Relaxed structures from a DFT study of one Ar atom in amorphous SiO2 of ordinary density, built by bond switching

They can include metastable forms, forms that only their symmetry keeps from distorting, and reference structures, such as a clean host or a free molecule. Many lattices were held, and may come from another functional. Learned potentials proposed many of the starting structures, and made any amorphous part.

A cell of the film with one added Ar (1 Ar, 72 O and 36 Si atoms), relaxed in r2SCAN+rVV10:
109
Lattice="11.4736 -0.0579 0.1384 -0.0578 11.8644 0.1829 0.1383 0.1832 11.6445" pbc="T T T"
O 4.289 7.285 0.319
O 5.987 10.325 0.287
O 9.362 9.672 0.518
Si 4.945 3.135 0.729
O 9.537 4.347 0.722
O 6.53 2.862 0.809
Si 0.633 1.045 0.89
O 11.358 2.409 0.932
O 8.833 1.815 1.043
O 11.006 11.637 0.974
O 4.746 4.608 1.38
Si 9.937 2.951 1.452
O 4.128 2.024 1.592
O 2.169 8.316 1.617
Si 3.711 7.859 1.7
Si 10.237 10.395 1.66
Si 5.717 10.206 1.871
O 4.535 9.163 2.148
O 11.289 9.314 2.227
O 1.287 0.816 2.33
O 5.362 11.672 2.409
O 6.985 9.647 2.684
Si 4.63 1.068 2.81
Si 4.848 5.393 2.804
O 3.843 6.65 2.776
Si 1.209 8.949 2.757
O 9.265 10.885 2.874
O 10.119 3.219 3.02
O 6.336 5.988 3.179
O 1.927 10.255 3.388
O 3.412 0.56 3.741
O 5.655 1.932 3.701
O 8.9 5.43 3.716
Si 8.178 9.981 3.69
Si 1.868 11.835 3.725
O 1.003 7.801 3.867
O 4.463 4.324 3.977
Si 10.096 4.402 4.103
O 8.909 8.593 4.139
O 11.457 5.284 4.188
Si 7.403 5.482 4.298
Si 5.511 3.252 4.614
O 6.957 3.967 4.679
O 1.038 0.192 4.869
Si 0.406 6.685 4.852
O 7.644 10.648 5.091
O 10.834 9.921 5.28
O 9.839 3.643 5.498
Si 9.819 8.66 5.489
O 9.992 0.538 5.66
O 7.455 6.306 5.708
O 10.57 7.264 5.73
O 1.451 6.325 6.012
Si 11.191 11.358 5.957
O 5.047 2.784 6.082
O 7.43 1.744 6.341
Si 8.841 1.012 6.724
O 8.858 9.012 6.75
Si 7.767 10.205 6.677
O 5.331 0.271 6.827
Si 5.925 1.759 6.973
Si 9.796 3.64 7.103
Si 7.482 5.776 7.247
O 3.668 6.312 7.327
O 6.359 9.771 7.334
O 0.116 11.075 7.339
O 8.624 4.664 7.545
Si 2.085 6.634 7.452
O 11.26 4.051 7.625
O 6.034 5.142 7.572
O 8.307 11.47 7.556
O 9.536 2.132 7.665
O 3.799 10.164 7.739
O 1.976 8.202 7.839
Si 5.254 10.816 7.931
Si 4.612 5.417 8.269
O 7.719 7.001 8.258
O 5.763 2.2 8.539
O 3.875 4.015 8.504
O 1.389 5.758 8.634
Si 2.83 9.287 8.685
Si 0.391 4.515 8.929
Si 0.413 11.106 8.918
O 0.675 0.798 9.103
O 3.225 1.63 9.203
Si 4.416 2.723 9.296
O 1.744 10.281 9.346
O 5.603 11.217 9.471
O 1.184 3.3 9.645
O 4.786 6.128 9.711
O 3.834 8.594 9.749
Si 1.728 1.78 9.818
Si 7.852 7.293 9.839
O 10.648 10.408 9.842
O 10.575 4.886 9.952
O 9.083 8.296 10.083
O 8.062 10.669 10.137
Si 4.881 7.567 10.432
O 6.458 7.971 10.353
O 8.428 3.284 10.464
O 8.196 5.912 10.619
Si 9.348 9.811 10.555
Si 6.701 11.321 10.661
O 4.657 3.174 10.827
Si 9.22 4.681 10.809
O 7.126 0.976 10.922
Ar 0.439 7.528 11.102
O 1.873 1.307 11.362
Si 7.794 2.278 11.592

A cell of the film with one added Ar (1 Ar, 72 O and 36 Si atoms), relaxed in r2SCAN+rVV10:
109
Lattice="11.4736 -0.0579 0.1384 -0.0578 11.8644 0.1829 0.1383 0.1832 11.6445" pbc="T T T"
O 4.306 7.306 0.297
O 6.019 10.354 0.274
O 9.358 9.707 0.498
Si 4.965 3.164 0.72
O 6.547 2.879 0.778
O 9.527 4.372 0.778
Si 0.636 1.072 0.887
O 11.358 2.434 0.931
O 11.014 11.655 0.989
O 8.84 1.832 1.074
O 4.784 4.637 1.377
Si 9.944 2.968 1.484
O 4.15 2.053 1.586
O 2.15 8.285 1.575
Si 3.71 7.882 1.669
Si 10.233 10.408 1.651
Si 5.718 10.231 1.852
O 4.5 9.218 2.095
O 11.273 9.305 2.202
O 1.302 0.857 2.325
O 5.397 11.704 2.391
Si 1.204 8.947 2.715
O 6.961 9.64 2.685
Si 4.647 1.089 2.799
Si 4.888 5.433 2.795
O 3.883 6.692 2.761
O 9.25 10.885 2.861
O 10.149 3.221 3.052
O 6.378 6.025 3.172
O 1.933 10.265 3.307
O 3.43 0.55 3.713
O 5.659 1.953 3.703
O 8.943 5.452 3.714
Si 8.164 9.985 3.679
Si 1.883 11.835 3.69
O 1.014 7.829 3.86
O 4.504 4.368 3.972
O 0.021 5.363 4.046
Si 10.133 4.423 4.117
O 8.895 8.598 4.131
Si 7.443 5.505 4.287
Si 5.545 3.285 4.602
O 7 3.984 4.645
O 1.062 0.154 4.843
Si 0.417 6.714 4.848
O 7.642 10.664 5.08
O 10.822 9.928 5.275
O 9.88 3.689 5.524
Si 9.807 8.668 5.479
O 10.024 0.562 5.647
Ar 1.963 3.069 5.644
O 7.49 6.318 5.705
O 10.565 7.276 5.712
Si 11.206 11.36 5.944
O 1.445 6.373 6.027
O 5.098 2.837 6.081
O 7.468 1.78 6.351
Si 8.878 1.034 6.717
O 8.847 9.02 6.74
Si 7.772 10.228 6.666
O 5.358 0.321 6.821
Si 5.96 1.805 6.976
Si 9.805 3.667 7.128
Si 7.492 5.793 7.246
O 3.667 6.346 7.315
O 6.363 9.81 7.33
O 0.137 11.09 7.328
O 6.031 5.18 7.545
Si 2.09 6.68 7.462
O 8.334 11.489 7.536
O 8.601 4.655 7.561
O 9.581 2.144 7.665
O 11.231 4.132 7.692
O 3.806 10.227 7.734
O 1.998 8.25 7.84
Si 5.268 10.866 7.925
Si 4.616 5.453 8.252
O 7.743 7.007 8.265
O 5.778 2.243 8.541
O 3.882 4.051 8.496
O 1.406 5.818 8.662
Si 2.853 9.336 8.682
Si 0.429 11.138 8.909
Si 0.403 4.581 8.978
O 0.687 0.835 9.082
O 3.232 1.668 9.197
Si 4.424 2.761 9.29
O 1.761 10.32 9.352
O 5.62 11.266 9.465
O 1.197 3.341 9.653
O 4.806 6.169 9.688
O 3.872 8.643 9.734
Si 1.733 1.817 9.809
Si 7.881 7.307 9.845
O 10.666 10.436 9.834
O 10.625 4.97 10.044
O 9.129 8.295 10.085
O 8.068 10.655 10.096
Si 4.91 7.603 10.416
O 6.49 7.998 10.35
O 8.495 3.306 10.48
Si 9.365 9.824 10.535
O 8.204 5.929 10.641
Si 6.732 11.342 10.643
O 4.658 3.214 10.822
O 7.192 0.989 10.902
Si 9.249 4.718 10.856
O 1.868 1.33 11.351
Si 7.833 2.296 11.59

A cell of the film with one added Ar (1 Ar, 72 O and 36 Si atoms), relaxed in r2SCAN+rVV10:
109
Lattice="11.4736 -0.0579 0.1384 -0.0578 11.8644 0.1829 0.1383 0.1832 11.6445" pbc="T T T"
O 4.246 7.228 0.281
O 6.021 10.311 0.302
O 9.343 9.647 0.506
Si 4.944 3.1 0.724
O 6.53 2.841 0.787
O 9.524 4.333 0.755
Si 0.609 1.021 0.892
O 11.345 2.39 0.932
O 10.971 11.616 1.006
O 8.826 1.797 1.072
O 4.741 4.566 1.386
Si 9.931 2.933 1.474
O 4.139 1.971 1.575
O 2.11 8.255 1.575
Si 3.662 7.817 1.653
Si 10.197 10.364 1.667
Si 5.694 10.161 1.871
O 4.474 9.142 2.065
O 11.246 9.278 2.235
O 1.282 0.806 2.326
O 5.363 11.623 2.435
O 3.814 6.617 2.737
Si 1.183 8.914 2.733
O 6.921 9.559 2.72
Si 4.626 1.03 2.81
Si 4.83 5.37 2.8
O 9.197 10.832 2.868
O 10.127 3.193 3.041
O 6.314 5.975 3.184
O 1.916 10.228 3.333
O 3.403 0.523 3.734
O 5.638 1.913 3.698
O 8.886 5.404 3.704
Si 8.127 9.925 3.703
Si 1.86 11.802 3.705
O 1.004 7.79 3.873
O 4.445 4.309 3.982
Si 10.091 4.392 4.107
O 11.449 5.279 4.18
O 8.877 8.549 4.157
Si 7.391 5.463 4.293
Si 5.496 3.233 4.611
O 6.942 3.948 4.67
O 1.035 0.142 4.854
Si 0.4 6.673 4.853
O 7.609 10.604 5.106
Ar 4.648 8.407 5.173
O 10.804 9.899 5.27
O 9.842 3.651 5.513
Si 9.798 8.634 5.496
O 9.995 0.527 5.648
O 7.464 6.281 5.707
O 10.564 7.247 5.735
Si 11.18 11.331 5.947
O 1.437 6.303 6.017
O 5.042 2.761 6.08
O 7.438 1.742 6.346
Si 8.849 1.003 6.718
Si 7.76 10.185 6.697
O 5.354 0.255 6.833
O 8.849 8.99 6.765
Si 5.932 1.749 6.975
Si 9.794 3.633 7.117
Si 7.471 5.75 7.246
O 3.652 6.274 7.318
O 0.107 11.044 7.329
O 6.37 9.762 7.395
O 6.02 5.108 7.536
Si 2.077 6.619 7.453
O 8.317 11.461 7.55
O 8.61 4.641 7.563
O 9.551 2.116 7.662
O 11.245 4.062 7.658
O 1.992 8.195 7.814
O 3.794 10.186 7.753
Si 5.257 10.816 7.959
Si 4.606 5.384 8.249
O 7.691 6.97 8.267
O 5.758 2.186 8.541
O 3.863 3.988 8.5
O 1.384 5.769 8.658
Si 2.832 9.278 8.675
Si 0.405 11.082 8.909
Si 0.391 4.52 8.957
O 0.668 0.778 9.082
O 3.213 1.607 9.206
Si 4.405 2.699 9.295
O 1.732 10.252 9.344
O 5.591 11.224 9.499
O 1.18 3.285 9.648
O 4.807 6.104 9.68
O 3.846 8.573 9.723
Si 1.712 1.759 9.812
Si 7.848 7.263 9.847
O 10.643 10.385 9.839
O 10.597 4.905 10.005
O 9.096 8.252 10.083
O 8.05 10.619 10.111
Si 4.882 7.537 10.412
O 6.46 7.947 10.372
O 8.467 3.261 10.476
Si 9.343 9.776 10.544
O 8.187 5.882 10.63
Si 6.715 11.3 10.666
O 4.643 3.152 10.825
Si 9.23 4.67 10.837
O 7.166 0.95 10.917
O 1.838 1.268 11.353
Si 7.812 2.257 11.595

A cell of the film (72 O and 36 Si atoms), relaxed in r2SCAN+rVV10:
108
Lattice="11.4736 -0.0579 0.1384 -0.0578 11.8644 0.1829 0.1383 0.1832 11.6445" pbc="T T T"
O 4.29 7.286 0.305
O 5.999 10.327 0.283
O 9.35 9.677 0.509
Si 4.947 3.139 0.723
O 6.531 2.858 0.784
O 9.524 4.346 0.753
Si 0.625 1.046 0.89
O 11.348 2.408 0.932
O 11 11.633 0.983
O 8.827 1.811 1.064
O 4.76 4.611 1.381
Si 9.931 2.946 1.471
O 4.132 2.027 1.586
O 2.142 8.286 1.585
Si 3.696 7.86 1.679
Si 10.224 10.39 1.657
Si 5.707 10.206 1.863
O 4.499 9.183 2.116
O 11.268 9.295 2.217
O 1.284 0.824 2.329
O 5.372 11.677 2.4
Si 1.196 8.934 2.733
O 6.958 9.628 2.691
Si 4.629 1.068 2.803
Si 4.856 5.403 2.802
O 3.852 6.662 2.765
O 9.243 10.873 2.867
O 10.128 3.207 3.039
O 6.344 5.996 3.183
O 1.917 10.247 3.348
O 3.412 0.543 3.725
O 5.646 1.935 3.7
O 8.909 5.424 3.718
Si 8.159 9.971 3.687
Si 1.866 11.823 3.709
O 1.004 7.801 3.862
O 4.467 4.336 3.976
Si 10.105 4.4 4.113
O 8.895 8.586 4.138
O 11.466 5.282 4.191
Si 7.412 5.482 4.298
Si 5.511 3.258 4.611
O 6.96 3.967 4.671
O 1.044 0.171 4.859
Si 0.406 6.688 4.852
O 7.633 10.645 5.088
O 10.823 9.918 5.277
O 9.853 3.654 5.515
Si 9.808 8.657 5.485
O 9.999 0.54 5.657
O 7.47 6.302 5.71
O 10.564 7.264 5.723
O 1.442 6.335 6.022
Si 11.191 11.353 5.953
O 5.052 2.793 6.081
O 7.44 1.758 6.351
Si 8.849 1.016 6.723
O 8.849 9.01 6.747
Si 7.762 10.206 6.673
O 5.342 0.282 6.824
Si 5.931 1.772 6.975
Si 9.799 3.643 7.119
Si 7.484 5.774 7.25
O 3.662 6.322 7.324
O 6.355 9.776 7.335
O 0.12 11.074 7.335
Si 2.082 6.648 7.459
O 8.308 11.472 7.548
O 8.612 4.651 7.558
O 6.028 5.149 7.557
O 9.552 2.128 7.669
O 11.247 4.077 7.661
O 3.796 10.188 7.735
O 1.98 8.219 7.837
Si 5.256 10.828 7.929
Si 4.61 5.425 8.26
O 7.726 6.994 8.265
O 5.759 2.212 8.541
O 3.87 4.026 8.499
O 1.39 5.785 8.655
Si 2.836 9.302 8.682
Si 0.414 11.11 8.916
Si 0.393 4.542 8.957
O 0.671 0.805 9.098
O 3.217 1.641 9.2
Si 4.408 2.734 9.293
O 1.747 10.289 9.35
O 5.606 11.228 9.47
O 1.183 3.312 9.655
O 4.797 6.138 9.699
O 3.851 8.608 9.737
Si 1.721 1.789 9.817
Si 7.863 7.285 9.846
O 10.652 10.405 9.839
O 10.597 4.927 10.002
O 9.11 8.272 10.095
O 8.057 10.636 10.113
Si 4.893 7.575 10.422
O 6.472 7.974 10.355
O 8.464 3.279 10.471
Si 9.352 9.799 10.546
O 8.188 5.901 10.631
Si 6.713 11.315 10.652
O 4.645 3.187 10.824
Si 9.23 4.686 10.834
O 7.161 0.965 10.909
O 1.862 1.307 11.36
Si 7.81 2.272 11.589
